Relaxed structures: AgRhF4

In AgRhF4, one Rh atom in 4 was replaced by Co or Pd. All runs used one cell of 24 atoms, in which the atoms and the lattice relaxed.

AgRhF4 (P21/c), relaxed in HSE06:
{"group": "P2_1/c", "cell": {"a": 6.259, "b": 5.003, "c": 5.35, "beta": 98.82}, "sites": [["Ag", "2a", 0, 0, 0], ["F", "4e", 0.2018, 0.1206, 0.4004], ["F", "4e", 0.4033, 0.6781, 0.2953], ["Rh", "2d", 0.5, 0, 0.5]]}

Co substituting for Rh in AgRhF4 (P21/c), 1 in 4, spin-polarized, relaxed in r2SCAN:
24
Lattice="-0.6163 5.0182 5.2484 -0.6492 -5.0165 5.2421 5.281 0.0228 5.2495" pbc="T T T"
Ag 0 0 0
F 0.99 0.674 2.107
Ag -0.325 -2.508 2.621
Co 2.64 0.011 2.625
Ag -0.308 2.509 2.624
F 1.795 -0.877 4.216
F 0.548 -3.177 4.719
F 0.546 1.901 4.697
Rh 2.316 -2.497 5.246
Ag -0.633 0.001 5.245
Rh 2.332 2.521 5.249
F 2.836 0.874 6.269
F 1.484 -1.63 6.844
F 1.504 3.384 6.829
F 0.206 0.608 7.356
Rh 2.008 0.012 7.87
F 3.81 -0.583 8.384
F 2.512 -3.36 8.911
F 2.532 1.655 8.896
F 1.179 -0.849 9.471
F 3.47 -1.877 11.043
F 3.468 3.202 11.021
F 2.221 0.902 11.524
F 3.026 -0.65 13.633

Co substituting for Rh in AgRhF4 (P21/c), 1 in 4, spin-polarized, relaxed in PBEsol:
24
Lattice="-0.6675 4.9948 5.2575 -0.7045 -4.9978 5.2555 5.2181 0.0228 5.1996" pbc="T T T"
Ag 0 0 0
F 0.938 0.678 2.061
Ag -0.352 -2.499 2.628
Co 2.609 0.011 2.6
Ag -0.334 2.497 2.629
F 1.76 -0.888 4.18
F 0.502 -3.177 4.682
F 0.499 1.866 4.679
Rh 2.257 -2.487 5.228
Rh 2.275 2.509 5.229
Ag -0.686 -0.002 5.257
F 2.781 0.894 6.286
F 1.399 -1.603 6.794
F 1.437 3.378 6.791
F 0.141 0.637 7.319
Rh 1.923 0.01 7.856
F 3.705 -0.617 8.394
F 2.409 -3.358 8.922
F 2.447 1.622 8.919
F 1.065 -0.875 9.427
F 3.347 -1.846 11.034
F 3.344 3.197 11.031
F 2.086 0.907 11.532
F 2.908 -0.658 13.652

Co substituting for Rh in AgRhF4 (P21/c), 1 in 4, spin-polarized, relaxed in HSE06:
24
Lattice="-0.7643 5.0423 5.3234 -0.7324 -5.0466 5.3312 5.3942 -0.0189 5.2289" pbc="T T T"
Ag 0 0 0
F 1.059 0.613 2.165
Co 2.697 -0.009 2.614
Ag -0.366 -2.523 2.666
Ag -0.382 2.521 2.662
F 1.887 -0.961 4.165
F 0.546 -3.185 4.802
F 0.522 1.92 4.754
Rh 2.331 -2.533 5.28
Ag -0.748 -0.002 5.327
Rh 2.315 2.512 5.276
F 2.751 0.904 6.369
F 1.502 -1.612 6.843
F 1.513 3.44 6.825
F 0.145 0.582 7.47
Rh 1.949 -0.012 7.942
F 3.752 -0.605 8.413
F 2.396 1.589 9.041
F 2.384 -3.464 9.059
F 1.146 -0.927 9.514
F 3.376 -1.944 11.129
F 3.351 3.162 11.081
F 2.011 0.937 11.719
F 2.838 -0.636 13.719

Pd substituting for Rh in AgRhF4 (P21/c), 1 in 4, spin-polarized, relaxed in r2SCAN:
24
Lattice="-0.5553 5.0654 5.2453 -0.607 -5.0632 5.2353 5.365 0.0331 5.3084" pbc="T T T"
Ag 0 0 0
F 0.95 0.728 2.075
Ag -0.303 -2.532 2.618
Ag -0.278 2.533 2.623
Pd 2.683 0.017 2.654
F 1.765 -0.895 4.305
F 0.689 1.843 4.623
F 0.6 -3.186 4.755
Ag -0.581 0.001 5.24
Rh 2.379 -2.515 5.272
Rh 2.405 2.549 5.277
F 2.914 0.891 6.285
F 1.439 3.351 6.801
F 1.611 -1.669 6.915
F 0.293 0.588 7.365
Rh 2.101 0.018 7.894
F 3.91 -0.553 8.424
F 2.592 1.704 8.874
F 2.763 -3.315 8.987
F 1.288 -0.856 9.504
F 3.603 3.221 11.034
F 3.514 -1.808 11.166
F 2.437 0.93 11.484
F 3.252 -0.693 13.714

Pd substituting for Rh in AgRhF4 (P21/c), 1 in 4, spin-polarized, relaxed in PBEsol:
24
Lattice="-0.596 5.07 5.2655 -0.6615 -5.0524 5.2396 5.2895 0.0492 5.2637" pbc="T T T"
Ag 0 0 0
F 0.914 0.736 2.037
Ag -0.331 -2.526 2.62
Pd 2.645 0.025 2.632
Ag -0.298 2.535 2.633
F 1.704 -0.916 4.252
F 0.66 1.814 4.596
F 0.553 -3.197 4.716
Rh 2.314 -2.502 5.252
Ag -0.629 0.009 5.253
Rh 2.347 2.56 5.265
F 2.861 0.936 6.312
F 1.353 3.371 6.746
F 1.526 -1.625 6.862
F 0.226 0.63 7.328
Rh 2.016 0.033 7.884
F 3.806 -0.564 8.441
F 2.506 1.691 8.907
F 2.679 -3.304 9.022
F 1.171 -0.869 9.457
F 3.479 3.264 11.053
F 3.372 -1.748 11.173
F 2.328 0.983 11.517
F 3.118 -0.669 13.731

Pd substituting for Rh in AgRhF4 (P21/c), 1 in 4, spin-polarized, relaxed in HSE06:
24
Lattice="-0.7426 5.085 5.3631 -0.7463 -5.0673 5.3448 5.4075 0.0119 5.2611" pbc="T T T"
Ag 0 0 0
F 0.986 0.665 2.132
Pd 2.704 0.006 2.631
Ag -0.373 -2.534 2.672
Ag -0.371 2.543 2.682
F 1.81 -0.951 4.234
F 0.593 1.877 4.719
F 0.544 -3.18 4.832
Rh 2.331 -2.528 5.303
Rh 2.332 2.548 5.312
Ag -0.744 0.009 5.354
F 2.768 0.943 6.417
F 1.407 3.43 6.81
F 1.548 -1.613 6.899
F 0.157 0.597 7.496
Rh 1.959 0.015 7.984
F 3.762 -0.568 8.473
F 2.371 1.643 9.07
F 2.512 -3.4 9.159
F 1.151 -0.913 9.552
F 3.374 3.21 11.137
F 3.325 -1.847 11.25
F 2.109 0.98 11.735
F 2.933 -0.635 13.837
